Relaxed point defects in LiZnGeVN4 (I-4)

Each is one defect in a periodic cell, named by the atoms that it adds and removes. Nearby atoms may have rearranged, and its site needn't be the most stable one. Unless it was free, the lattice is the bulk crystal's, which may come from another functional.

One interstitial N atom (Ge10Li10N41V10Zn10, charge -3), loosely relaxed in r2SCAN+rVV10:
81
Lattice="-4.5462 0 8.5439 -9.0924 4.5462 0 -6.8193 -6.8193 -4.2719" pbc="T T T"
N -12.642 -3.356 -3.253
N -14.63 -1.105 -3.217
Zn -11.409 -4.52 -2.173
Zn -11.398 -0.029 -2.199
Zn -6.825 -4.539 -2.133
Ge -13.64 -2.256 -2.139
Ge -9.107 -2.287 -2.142
N -10.29 1.305 -1.347
N -10.264 -3.279 -1.081
N -12.499 -1.271 -1.053
N -7.94 -1.308 -1.064
N -7.942 -5.81 -1.022
N -5.741 -3.265 -1.03
N -14.796 -3.238 -1.04
N -3.338 -1.382 -0.922
Li -9.133 0.054 -0.185
V -6.753 2.324 -0.056
Li -9.111 -4.521 0.008
V -11.429 -2.353 -0.02
V -15.916 -2.25 -0.002
V -6.836 -2.285 -0.003
Li -13.643 0.01 0.016
Li -4.522 -0.045 -0.014
V -11.046 2.071 0.204
N -10.403 -5.675 1.045
N -12.431 -3.463 1.032
N -5.871 -1.178 1.039
N -7.572 1.227 0.992
N -3.278 1.218 1.038
N -10.323 3.585 1.043
N -7.808 -3.385 1.06
N -10.545 -1.417 1.123
N -14.947 -1.164 1.064
N -10.02 0.99 1.124
N -12.493 1.127 1.109
Ge -11.41 -4.545 2.133
Zn -13.612 -2.255 2.136
Zn -4.557 -2.261 2.122
Zn -18.201 -2.248 2.122
Ge -15.914 0.012 2.142
Ge -6.832 -0.015 2.127
Ge -2.278 0.049 2.105
Ge -11.325 0.072 2.118
Zn -9.102 -2.286 2.163
Zn -9.101 2.323 2.184
N -12.548 -5.52 3.234
N -10.242 -3.582 3.227
N -14.745 -3.545 3.212
N -17.092 -0.962 3.206
N -12.523 -0.981 3.238
N -8.021 -0.957 3.175
N -3.444 -0.927 3.197
N -14.779 0.98 3.247
N -5.668 0.993 3.186
N -10.285 0.929 3.56
Li -11.342 -6.798 4.229
Li -15.901 -2.241 4.241
V -4.552 0.047 4.241
V -13.649 -4.53 4.263
V -9.121 -4.544 4.271
Li -11.345 -2.257 4.301
Li -6.855 -2.253 4.284
V -13.629 -0.009 4.253
Li -6.855 2.224 4.262
Li -11.397 2.339 4.295
V -9.094 -0.025 4.374
N -12.663 -3.441 5.318
N -8.185 -3.442 5.306
N -14.602 -1.135 5.3
N -5.53 -1.036 5.264
N -12.643 1.11 5.266
N -10.049 3.464 5.323
N -10.054 -1.174 5.405
N -8.071 1.084 5.383
Ge -13.639 2.298 6.31
Zn -11.356 0.003 6.381
Ge -9.062 2.277 6.387
Ge -9.028 -2.263 6.527
Zn -6.849 -0.1 6.542
N -12.488 3.254 7.422
N -10.221 1.299 7.452

One interstitial N atom (Ge10Li10N41V10Zn10, charge +2, atomic moments summing to 0.8 μB), loosely relaxed in r2SCAN+rVV10:
81
Lattice="-4.5462 0 8.5439 -9.0924 4.5462 0 -6.8193 -6.8193 -4.2719" pbc="T T T"
N -12.72 -3.435 -3.228
N -14.634 -1.112 -3.206
Zn -11.396 -0.076 -2.195
Zn -11.464 -4.483 -2.091
Zn -6.831 -4.535 -2.144
Ge -13.653 -2.26 -2.126
Ge -9.102 -2.286 -2.123
N -3.382 -1.365 -1.118
N -10.274 1.229 -1.118
N -7.932 -5.778 -1.002
N -10.266 -3.256 -1.034
N -5.717 -3.285 -1.043
N -14.789 -3.231 -1.003
N -12.481 -1.307 -1.042
N -7.92 -1.33 -1.046
V -11.441 2.151 -0.095
V -15.93 -2.277 0.031
V -11.374 -2.286 0.008
V -6.818 -2.304 0.005
Li -13.67 -0.038 0.007
Li -9.072 -0.038 0.004
Li -4.556 -0.027 -0.005
V -6.82 2.228 0.01
Li -13.614 -4.552 0.067
Li -9.121 -4.488 0.1
N -9.803 2.945 0.911
N -10.377 -1.188 1.044
N -5.811 -1.215 1.048
N -10.769 3.633 1.03
N -10.43 -5.74 1.087
N -12.342 -3.384 1.07
N -7.785 -3.379 1.081
N -14.963 -1.182 1.069
N -12.319 1.142 1.054
N -7.717 1.083 1.075
N -3.358 1.245 1.075
Zn -13.644 -2.276 2.143
Zn -4.544 -2.303 2.143
Ge -11.338 -0.051 2.136
Ge -11.399 -4.555 2.158
Zn -18.201 -2.298 2.16
Zn -9.101 -2.289 2.157
Ge -6.767 -0.089 2.16
Ge -15.923 -0.009 2.161
Ge -2.496 0.295 2.37
Zn -8.787 2.046 2.436
N -12.58 -5.552 3.23
N -14.759 -3.572 3.214
N -10.22 -3.593 3.231
N -17.093 -0.995 3.224
N -12.525 -0.987 3.208
N -7.987 -0.999 3.243
N -14.738 0.953 3.227
N -10.205 0.952 3.225
N -3.449 -0.992 3.252
N -5.669 0.956 3.257
Li -11.224 -6.689 4.132
V -9.108 -4.569 4.265
V -13.673 -4.538 4.273
Li -15.931 -2.29 4.27
Li -11.391 -2.292 4.264
Li -6.832 -2.315 4.277
V -9.104 -0.051 4.289
V -13.633 -0.027 4.264
V -4.583 -0.019 4.311
Li -11.355 2.259 4.272
N -12.695 -3.454 5.317
N -8.134 -3.469 5.308
N -14.606 -1.133 5.317
N -10.09 -1.137 5.325
N -5.541 -1.148 5.322
N -12.652 1.08 5.301
N -8.149 1.091 5.313
N -10.069 3.433 5.339
Ge -9.142 -2.33 6.377
Zn -11.378 -0.026 6.415
Zn -6.841 -0.021 6.375
Ge -13.637 2.227 6.368
Ge -9.102 2.256 6.418
N -10.269 1.283 7.488
N -12.517 3.191 7.504

One interstitial V atom (Ge10Li10N40V11Zn10, charge +5), loosely relaxed in r2SCAN+rVV10:
81
Lattice="-4.5462 0 8.5439 -9.0924 4.5462 0 -6.8193 -6.8193 -4.2719" pbc="T T T"
Li -6.849 -6.776 -4.217
N -12.718 -3.468 -3.171
N -14.631 -1.082 -3.172
Zn -11.559 -0.13 -2.26
Ge -9.205 -2.376 -2.184
Zn -11.392 -4.576 -2.12
Zn -6.842 -4.55 -2.075
Ge -13.715 -2.286 -2.104
N -7.947 -5.84 -1.011
N -14.825 -3.261 -1.001
N -10.303 -3.259 -1.003
N -5.793 -3.178 -1.005
N -12.497 -1.345 -1.024
N -3.32 -1.342 -1.012
N -8.162 -1.123 -0.921
N -10.034 1.163 -0.906
Li -9.106 -4.553 0.037
V -15.942 -2.264 0.039
V -11.389 -2.268 0.019
V -6.859 -2.236 0.05
Li -13.683 0.004 0.031
Li -4.527 0.028 0.021
V -6.827 2.293 0.034
Li -13.66 -4.526 0.058
V -11.347 2.274 0.056
V -9.093 0.017 0.193
N -10.412 -5.712 1.078
N -12.306 -3.319 1.09
N -7.796 -3.329 1.086
N -14.969 -1.15 1.069
N -5.883 -1.131 1.056
N -10.294 -1.04 1.082
N -7.906 1.066 1.107
N -12.33 1.172 1.056
N -3.249 1.197 1.072
N -10.44 3.368 1.112
Zn -13.678 -2.263 2.129
Zn -4.554 -2.237 2.128
Ge -15.948 -0.007 2.143
Ge -11.369 -4.543 2.167
Zn -18.174 -2.222 2.166
Ge -2.306 0.039 2.18
Ge -11.386 0.082 2.231
Zn -9.057 -2.311 2.277
Ge -6.796 -0.053 2.271
Zn -9.168 2.333 2.286
N -10.226 -3.55 3.245
N -12.529 -0.977 3.193
N -3.489 -0.949 3.232
N -14.754 0.989 3.185
N -12.535 -5.495 3.25
N -14.732 -3.545 3.257
N -7.993 -0.987 3.304
N -17.1 -0.932 3.269
N -10.213 0.991 3.315
N -5.688 1.009 3.269
V -13.659 0.008 4.168
V -13.633 -4.531 4.295
V -9.136 -4.529 4.306
Li -15.955 -2.283 4.259
Li -11.372 -2.26 4.316
Li -6.825 -2.289 4.339
V -9.085 0.006 4.349
V -4.565 0.021 4.306
Li -11.378 2.338 4.291
N -14.626 -1.087 5.31
N -12.704 1.106 5.314
N -12.645 -3.417 5.374
N -8.154 -3.413 5.369
N -10.07 -1.103 5.395
N -5.555 -1.096 5.374
N -8.138 1.111 5.388
N -10.089 3.459 5.373
Zn -11.233 0.144 6.316
Ge -9.076 2.326 6.441
Ge -13.552 2.403 6.374
Ge -9.103 -2.265 6.472
Li -13.675 0.012 6.457
Zn -6.824 0.034 6.468
N -10.276 1.366 7.536
N -12.462 3.288 7.563

One interstitial V atom (Ge10Li10N40V11Zn10, charge +4, atomic moments summing to 1 μB), loosely relaxed in r2SCAN+rVV10:
81
Lattice="-4.5462 0 8.5439 -9.0924 4.5462 0 -6.8193 -6.8193 -4.2719" pbc="T T T"
Li -6.849 -6.781 -4.222
N -12.702 -3.45 -3.181
N -14.631 -1.083 -3.177
Ge -9.161 -2.357 -2.156
Zn -11.523 -0.071 -2.2
Zn -11.385 -4.563 -2.122
Zn -6.84 -4.549 -2.082
Ge -13.701 -2.278 -2.11
N -7.947 -5.837 -1.014
N -14.821 -3.25 -1.008
N -10.294 -3.256 -1.009
N -5.786 -3.185 -1.013
N -12.499 -1.332 -1.026
N -3.334 -1.331 -1.017
N -8.111 -1.175 -0.947
N -10.091 1.208 -0.933
Li -9.105 -4.551 0.039
V -15.938 -2.261 0.034
V -11.401 -2.284 0.01
Li -13.684 0.008 0.029
Li -4.531 0.026 0.022
V -6.813 2.308 0.018
Li -13.661 -4.525 0.05
V -6.853 -2.243 0.053
V -11.357 2.278 0.054
V -9.095 0.017 0.253
N -10.409 -5.712 1.081
N -12.322 -3.338 1.088
N -7.798 -3.34 1.089
N -14.968 -1.151 1.071
N -10.343 -1.093 1.085
N -5.877 -1.129 1.062
N -7.859 1.122 1.104
N -12.339 1.169 1.061
N -3.251 1.193 1.075
N -10.436 3.376 1.106
Zn -13.677 -2.265 2.134
Zn -4.557 -2.242 2.139
Ge -15.943 -0.005 2.149
Ge -11.373 -4.546 2.167
Zn -18.176 -2.23 2.165
Ge -2.304 0.033 2.179
Ge -11.401 0.056 2.22
Zn -9.075 -2.311 2.257
Ge -6.791 -0.025 2.252
Zn -9.153 2.335 2.262
N -12.542 -5.5 3.248
N -10.224 -3.56 3.247
N -12.539 -0.985 3.211
N -3.482 -0.952 3.238
N -14.759 0.99 3.2
N -14.74 -3.548 3.256
N -7.999 -0.972 3.273
N -17.095 -0.941 3.267
N -10.215 0.986 3.283
N -5.676 1.015 3.27
V -13.661 0.009 4.194
V -13.639 -4.533 4.295
V -9.127 -4.533 4.306
Li -15.935 -2.267 4.279
Li -11.373 -2.266 4.311
Li -6.833 -2.278 4.323
V -9.093 0.009 4.329
V -4.562 0.02 4.307
Li -11.383 2.318 4.299
N -14.615 -1.076 5.336
N -12.707 1.101 5.334
N -12.65 -3.424 5.365
N -8.151 -3.413 5.366
N -10.069 -1.101 5.379
N -5.558 -1.09 5.363
N -8.142 1.114 5.371
N -10.086 3.458 5.364
Zn -11.256 0.094 6.361
Ge -9.08 2.321 6.434
Ge -13.595 2.385 6.394
Ge -9.106 -2.263 6.463
Li -13.663 0.014 6.521
Zn -6.833 0.032 6.457
N -10.268 1.356 7.527
N -12.469 3.285 7.55

One interstitial Ge atom (Ge11Li10N40V10Zn10, charge +4), loosely relaxed in r2SCAN+rVV10:
81
Lattice="-4.5462 0 8.5439 -9.0924 4.5462 0 -6.8193 -6.8193 -4.2719" pbc="T T T"
Li -6.848 -6.782 -4.221
N -12.717 -3.468 -3.174
N -14.629 -1.089 -3.174
Ge -9.166 -2.355 -2.16
Zn -11.515 -0.056 -2.182
Zn -11.39 -4.569 -2.118
Zn -6.839 -4.552 -2.082
Ge -13.698 -2.278 -2.104
N -7.948 -5.837 -1.013
N -10.296 -3.251 -1.009
N -14.818 -3.246 -0.999
N -5.782 -3.187 -1.008
N -12.491 -1.335 -1.025
N -3.338 -1.33 -1.013
N -8.094 -1.154 -0.977
N -10.11 1.186 -0.966
Li -9.106 -4.55 0.039
V -15.939 -2.26 0.038
V -11.384 -2.27 0.016
Li -13.677 0.005 0.033
Li -4.535 0.029 0.024
V -6.828 2.293 0.027
Li -13.657 -4.523 0.057
V -6.85 -2.246 0.052
V -11.359 2.282 0.053
Ge -9.096 0.015 0.194
N -10.411 -5.711 1.08
N -12.305 -3.322 1.092
N -7.801 -3.333 1.089
N -14.967 -1.149 1.071
N -10.308 -1.061 1.096
N -5.887 -1.133 1.062
N -7.895 1.087 1.117
N -12.329 1.176 1.06
N -3.252 1.194 1.077
N -10.435 3.373 1.107
Zn -13.676 -2.261 2.136
Zn -4.558 -2.239 2.137
Ge -15.946 -0.002 2.148
Ge -11.37 -4.545 2.17
Zn -18.178 -2.23 2.166
Ge -2.303 0.032 2.179
Ge -11.381 0.063 2.218
Zn -9.077 -2.309 2.276
Ge -6.811 -0.031 2.253
Zn -9.151 2.336 2.275
N -12.53 -0.978 3.198
N -3.486 -0.95 3.238
N -14.76 0.994 3.193
N -12.54 -5.498 3.251
N -10.226 -3.564 3.257
N -14.739 -3.546 3.257
N -7.997 -0.979 3.295
N -17.097 -0.941 3.265
N -10.214 0.995 3.298
N -5.686 1.008 3.266
V -13.658 0.009 4.179
V -13.639 -4.531 4.297
V -9.125 -4.535 4.311
Li -15.942 -2.268 4.283
Li -11.374 -2.261 4.31
Li -6.829 -2.283 4.329
V -9.094 0.013 4.335
V -4.567 0.021 4.306
Li -11.383 2.323 4.305
N -14.615 -1.079 5.321
N -12.709 1.103 5.322
N -12.648 -3.423 5.369
N -8.151 -3.416 5.372
N -10.069 -1.102 5.382
N -5.554 -1.09 5.373
N -8.139 1.117 5.379
N -10.088 3.46 5.369
Zn -11.259 0.083 6.368
Ge -9.084 2.321 6.438
Ge -13.591 2.381 6.394
Ge -9.107 -2.262 6.462
Li -13.666 0.01 6.481
Zn -6.832 0.035 6.459
N -10.276 1.359 7.53
N -12.469 3.277 7.555

One interstitial Ge atom (Ge11Li10N40V10Zn10, charge +2), relaxed in r2SCAN+rVV10:
81
Lattice="-4.5462 0 8.5439 -9.0924 4.5462 0 -6.8193 -6.8193 -4.2719" pbc="T T T"
Li -6.897 -6.784 -4.254
N -12.744 -3.451 -3.181
N -14.684 -1.096 -3.201
Ge -9.171 -2.259 -2.186
Zn -11.456 -0.027 -2.197
Zn -6.889 -4.553 -2.119
Zn -11.414 -4.541 -2.129
Ge -13.719 -2.253 -2.121
N -12.516 -1.3 -1.053
N -7.976 -5.837 -1.027
N -14.847 -3.253 -1.036
N -10.298 -3.206 -1.044
N -5.789 -3.242 -1.032
N -3.39 -1.335 -1.046
N -8.063 -1.177 -1.003
N -10.197 1.201 -1.024
Li -6.649 -0.028 -0.206
Li -9.165 -4.563 0.003
Li -13.689 -4.52 0.036
V -6.914 -2.385 0.046
V -15.965 -2.271 0.016
V -11.425 -2.27 -0.014
Li -13.694 -0.012 0.027
Ge -9.183 -0.001 0.002
Li -4.403 0.02 0.015
V -11.41 2.281 0.036
V -6.897 2.374 -0.019
N -10.333 -1.053 1.039
N -7.913 1.031 0.984
N -10.454 -5.718 1.054
N -7.87 -3.424 1.108
N -12.346 -3.332 1.077
N -14.986 -1.177 1.069
N -5.929 -1.196 1.057
N -12.375 1.176 1.063
N -3.271 1.205 1.079
N -10.454 3.368 1.087
Ge -11.405 -4.55 2.145
Zn -13.691 -2.268 2.148
Zn -18.23 -2.245 2.125
Zn -9.122 -2.305 2.224
Zn -4.6 -2.269 2.152
Ge -15.973 -0.053 2.169
Ge -6.853 -0.052 2.25
Ge -2.323 0.026 2.164
Ge -11.417 0.051 2.193
Zn -9.164 2.313 2.222
N -12.583 -5.493 3.232
N -14.794 -3.558 3.238
N -10.254 -3.567 3.226
N -12.557 -0.973 3.211
N -3.52 -0.941 3.213
N -14.811 0.973 3.201
N -5.728 1.017 3.23
N -17.142 -0.99 3.261
N -8.036 -0.999 3.268
N -10.234 0.989 3.265
V -13.707 0.002 4.231
Li -11.415 2.344 4.245
V -13.673 -4.515 4.286
V -9.161 -4.55 4.29
Li -15.975 -2.284 4.285
Li -11.406 -2.286 4.269
Li -6.876 -2.301 4.302
V -9.125 0.002 4.308
V -4.62 0.01 4.28
N -12.742 1.163 5.242
N -8.176 -3.444 5.345
N -14.675 -1.09 5.301
N -10.099 -1.137 5.337
N -5.602 -1.109 5.34
N -10.12 3.448 5.334
N -12.687 -3.4 5.352
N -8.163 1.1 5.358
Zn -11.38 0.1 6.071
Ge -9.144 -2.293 6.434
Zn -6.853 0.021 6.434
Ge -13.668 2.307 6.358
Ge -9.128 2.3 6.411
N -10.359 1.35 7.46
N -12.56 3.292 7.489

One interstitial Ge atom (Ge11Li10N40V10Zn10, charge +3, atomic moments summing to 0.9 μB), loosely relaxed in r2SCAN+rVV10:
81
Lattice="-4.5462 0 8.5439 -9.0924 4.5462 0 -6.8193 -6.8193 -4.2719" pbc="T T T"
Li -6.9 -6.782 -4.253
N -12.744 -3.445 -3.174
N -14.683 -1.093 -3.201
Ge -9.167 -2.256 -2.18
Zn -11.455 -0.028 -2.2
Zn -6.893 -4.553 -2.123
Zn -11.417 -4.543 -2.129
Ge -13.722 -2.254 -2.121
N -12.513 -1.308 -1.052
N -7.975 -5.841 -1.028
N -14.849 -3.254 -1.037
N -10.3 -3.206 -1.039
N -5.79 -3.247 -1.038
N -3.383 -1.34 -1.043
N -8.062 -1.175 -1.003
N -10.196 1.196 -1.022
Li -6.651 -0.025 -0.206
Li -9.161 -4.563 0.004
Li -13.688 -4.518 0.036
V -6.909 -2.389 0.047
V -15.962 -2.27 0.016
V -11.418 -2.266 -0.015
Li -13.697 -0.016 0.024
Ge -9.173 0.003 0.005
Li -4.404 0.02 0.015
V -11.407 2.277 0.037
V -6.892 2.383 -0.019
N -10.458 -5.718 1.049
N -10.334 -1.048 1.037
N -7.905 1.036 0.988
N -7.868 -3.421 1.114
N -12.337 -3.326 1.073
N -14.99 -1.176 1.069
N -5.939 -1.192 1.057
N -12.373 1.173 1.057
N -3.27 1.208 1.079
N -10.466 3.369 1.086
Ge -11.405 -4.551 2.146
Zn -13.692 -2.269 2.145
Zn -4.605 -2.271 2.148
Zn -18.233 -2.246 2.126
Zn -9.125 -2.308 2.225
Ge -15.976 -0.054 2.171
Ge -2.328 0.028 2.166
Ge -11.414 0.051 2.195
Zn -9.162 2.313 2.218
Ge -6.858 -0.052 2.253
N -12.586 -5.493 3.229
N -14.792 -3.561 3.237
N -10.254 -3.573 3.228
N -12.555 -0.975 3.208
N -3.525 -0.946 3.209
N -14.806 0.965 3.202
N -5.729 1.011 3.235
N -17.145 -0.993 3.263
N -8.039 -1.003 3.272
N -10.232 0.988 3.263
V -13.7 0.001 4.232
Li -11.415 2.345 4.244
V -9.159 -4.55 4.292
V -13.671 -4.514 4.284
Li -15.972 -2.283 4.286
Li -11.403 -2.286 4.271
Li -6.875 -2.305 4.3
V -9.121 0.002 4.31
V -4.617 0.008 4.28
N -12.748 1.166 5.24
N -12.693 -3.397 5.35
N -8.179 -3.442 5.348
N -14.668 -1.087 5.301
N -10.093 -1.133 5.338
N -5.6 -1.108 5.336
N -10.118 3.452 5.333
N -8.168 1.105 5.357
Zn -11.38 0.103 6.069
Ge -9.146 -2.293 6.437
Zn -6.855 0.022 6.428
Ge -13.668 2.309 6.36
Ge -9.134 2.301 6.414
N -10.363 1.348 7.456
N -12.565 3.293 7.487

N in place of one Li atom (Ge10Li9N41V10Zn10, charge +2), loosely relaxed in r2SCAN+rVV10:
80
Lattice="-4.5462 0 8.5439 -9.0924 4.5462 0 -6.8193 -6.8193 -4.2719" pbc="T T T"
N -14.779 -1.292 -3.505
N -12.655 -3.451 -3.263
Ge -13.706 -2.35 -2.181
Zn -11.345 -4.554 -2.14
Zn -6.834 -4.586 -2.123
Ge -9.097 -2.259 -2.123
Zn -11.37 -0.011 -2.135
N -14.823 -3.291 -1.064
N -5.737 -3.291 -1.099
N -10.29 -3.229 -1.065
N -12.557 -1.334 -1.142
N -7.903 -5.883 -1.043
N -7.93 -1.3 -1.044
N -3.43 -1.296 -1.027
N -10.288 1.312 -1.038
Li -9.061 -4.528 -0.042
V -15.885 -2.294 0.017
V -11.424 -2.28 -0.027
V -6.813 -2.281 -0.017
Li -13.662 -0.034 -0.035
Li -9.118 0.012 -0.018
Li -4.583 0.025 -0.004
V -11.442 2.238 0.032
V -6.888 2.37 0
N -10.345 -5.71 0.972
N -7.769 -3.384 1.036
N -10.46 -1.17 1.018
N -5.86 -1.164 1.03
N -7.784 1.215 1.031
N -12.327 -3.42 1.08
N -14.909 -1.2 1.071
N -12.413 1.096 1.051
N -3.191 1.155 1.053
N -10.524 3.239 1.146
Ge -11.253 -4.556 2.084
Zn -4.56 -2.278 2.128
Zn -18.128 -2.223 2.055
Zn -9.076 -2.224 2.065
Ge -15.859 0.017 2.118
Ge -11.4 -0.002 2.15
Ge -6.827 0.01 2.109
Zn -9.131 2.239 2.144
Zn -13.591 -2.268 2.185
Ge -2.271 -0.044 2.176
N -14.572 -3.719 3.224
N -10.146 -3.539 3.176
N -7.997 -0.953 3.198
N -3.474 -0.984 3.234
N -17.044 -0.949 3.183
N -10.212 0.949 3.241
N -5.656 0.989 3.177
N -12.536 -0.947 3.287
N -14.739 0.981 3.25
N -12.079 -5.799 3.422
N -11.126 -6.614 4.135
V -9.069 -4.536 4.189
Li -15.834 -2.28 4.238
V -4.564 0.016 4.244
V -13.494 -4.657 4.32
Li -11.356 -2.256 4.277
Li -6.844 -2.268 4.267
V -9.089 0.002 4.28
V -13.622 0.061 4.331
Li -6.82 2.249 4.281
Li -11.374 2.279 4.305
N -8.189 -3.499 5.344
N -14.593 -1.093 5.327
N -10.076 -1.083 5.336
N -5.561 -1.054 5.315
N -12.68 -3.471 5.354
N -8.086 1.081 5.378
N -12.699 1.222 5.433
N -10.025 3.43 5.366
Ge -9.123 -2.267 6.408
Zn -11.396 0.028 6.421
Ge -9.055 2.253 6.438
Zn -6.825 -0.048 6.459
Ge -13.745 2.378 6.465
N -10.348 1.407 7.49
N -12.659 3.676 7.647

N in place of one Li atom (Ge10Li9N41V10Zn10, charge +4), loosely relaxed in r2SCAN+rVV10:
80
Lattice="-4.5462 0 8.5439 -9.0924 4.5462 0 -6.8193 -6.8193 -4.2719" pbc="T T T"
N -12.725 -3.427 -3.223
N -14.582 -1.084 -3.154
Zn -11.392 -4.519 -2.138
Zn -6.785 -4.526 -2.11
Ge -13.657 -2.263 -2.066
Ge -9.111 -2.264 -2.123
Zn -11.405 -0.052 -2.145
N -10.282 -3.253 -1.06
N -3.39 -1.316 -1.084
N -10.297 1.3 -1.072
N -7.886 -5.818 -1.044
N -14.811 -3.252 -1
N -5.719 -3.237 -1.034
N -12.466 -1.33 -0.991
N -7.941 -1.306 -1.05
V -11.371 2.289 -0.066
Li -9.06 -4.519 -0.022
V -15.909 -2.272 0.043
V -11.375 -2.331 0.047
V -6.845 -2.279 0.011
Li -13.642 0.007 0.022
Li -9.109 -0.026 -0.007
Li -4.621 0.019 -0.028
V -6.948 2.377 0.046
N -10.127 3.644 0.752
N -10.344 -5.769 0.973
N -5.877 -1.151 1.04
N -12.261 1.249 1.045
N -3.26 1.197 1.001
N -12.328 -3.493 1.14
N -7.794 -3.384 1.089
N -14.93 -1.192 1.087
N -10.41 -1.198 1.059
N -7.781 1.202 1.065
Ge -11.223 -4.623 2.094
Zn -4.562 -2.256 2.089
Zn -18.171 -2.205 2.148
Ge -11.348 0.007 2.125
Ge -6.837 -0.014 2.139
Ge -2.208 0.125 2.104
Zn -13.591 -2.275 2.158
Zn -9.106 -2.288 2.159
Ge -15.903 -0.007 2.157
Zn -9.033 2.288 2.188
N -3.357 -0.951 3.072
N -14.635 -3.677 3.222
N -12.518 -0.937 3.221
N -8.025 -0.939 3.234
N -14.712 0.978 3.208
N -10.2 1.035 3.174
N -5.635 0.965 3.189
N -10.216 -3.625 3.256
N -17.059 -0.985 3.262
N -12.249 -5.98 3.395
Li -6.869 -2.304 4.202
V -4.496 -0.014 4.161
V -13.566 -4.613 4.284
V -9.072 -4.567 4.312
Li -15.875 -2.281 4.277
Li -11.387 -2.27 4.259
V -13.619 0.028 4.276
V -9.14 0.027 4.267
Li -11.354 2.319 4.258
Li -6.817 2.251 4.307
N -5.545 -1.082 5.217
N -12.712 -3.488 5.34
N -8.123 -3.426 5.336
N -14.592 -1.086 5.318
N -10.097 -1.071 5.328
N -8.165 1.126 5.357
N -12.656 1.191 5.351
N -10.094 3.471 5.395
Zn -6.932 -0.118 6.201
Ge -13.781 2.271 6.301
Ge -9.145 -2.282 6.387
Zn -11.414 0.013 6.429
Ge -9.125 2.291 6.445
N -10.43 1.449 7.499
N -12.919 3.589 7.659
N -4.855 -0.236 8.268

N in place of one Li atom (Ge10Li9N41V10Zn10, charge -2), loosely relaxed in r2SCAN+rVV10:
80
Lattice="-4.5462 0 8.5439 -9.0924 4.5462 0 -6.8193 -6.8193 -4.2719" pbc="T T T"
N -12.648 -3.447 -3.215
N -14.462 -1.004 -3.139
Zn -6.818 -4.568 -2.17
Zn -11.38 0.027 -2.151
Zn -11.381 -4.537 -2.09
Ge -13.615 -2.288 -2.142
Ge -9.084 -2.245 -2.114
N -7.907 -5.885 -1.075
N -14.789 -3.26 -1.07
N -12.456 -1.288 -1.063
N -3.392 -1.286 -1.051
N -10.247 -3.227 -1.03
N -5.709 -3.235 -1.042
N -7.922 -1.269 -1.013
N -10.249 1.284 -1.048
Li -9.052 -4.558 -0.052
V -15.905 -2.295 -0.013
V -6.816 -2.274 0.003
V -11.356 -2.247 -0.008
Li -13.655 -0.025 -0.026
Li -9.096 0.014 0.023
Li -4.54 0.013 0.02
V -11.392 2.243 -0.001
V -6.802 2.263 -0.004
N -10.333 -5.73 0.995
N -12.34 -3.361 0.998
N -7.784 -3.395 1.05
N -14.936 -1.179 1.032
N -12.385 1.102 1.029
N -10.385 -1.156 1.065
N -5.841 -1.178 1.064
N -7.784 1.157 1.054
N -3.329 1.153 1.149
N -10.5 3.234 1.129
Ge -11.31 -4.523 2.025
Zn -9.096 -2.286 2.134
Zn -4.535 -2.296 2.129
Ge -15.901 -0.025 2.125
Ge -11.393 -0.011 2.134
Ge -6.818 -0.007 2.137
Ge -2.29 -0.016 2.118
Zn -9.082 2.267 2.122
Zn -18.184 -2.282 2.157
Zn -13.658 -2.323 2.164
N -12.623 -5.519 2.912
N -14.723 -3.59 3.223
N -10.221 -3.588 3.201
N -17.055 -0.991 3.224
N -12.543 -0.997 3.225
N -7.99 -0.983 3.207
N -3.445 -1.007 3.227
N -14.744 0.955 3.21
N -10.221 0.963 3.211
N -5.672 0.951 3.253
N -12.249 -5.816 4.224
Li -6.802 -2.278 4.238
V -9.063 -4.539 4.264
Li -15.872 -2.318 4.266
Li -11.381 -2.3 4.281
V -13.638 -0.01 4.274
V -9.117 -0.017 4.253
V -4.534 -0.026 4.269
Li -11.36 2.263 4.282
Li -6.836 2.269 4.269
V -13.552 -4.631 4.4
N -8.093 -3.381 5.295
N -5.49 -1.159 5.302
N -14.614 -1.091 5.336
N -10.078 -1.117 5.323
N -12.666 1.09 5.325
N -8.165 1.099 5.273
N -10.055 3.432 5.316
N -12.632 -3.378 5.404
Zn -6.879 -0.087 6.279
Ge -9.094 -2.274 6.407
Zn -11.35 0.009 6.42
Ge -13.629 2.263 6.433
Ge -9.047 2.293 6.43
N -10.229 1.292 7.491
N -12.413 3.197 7.47
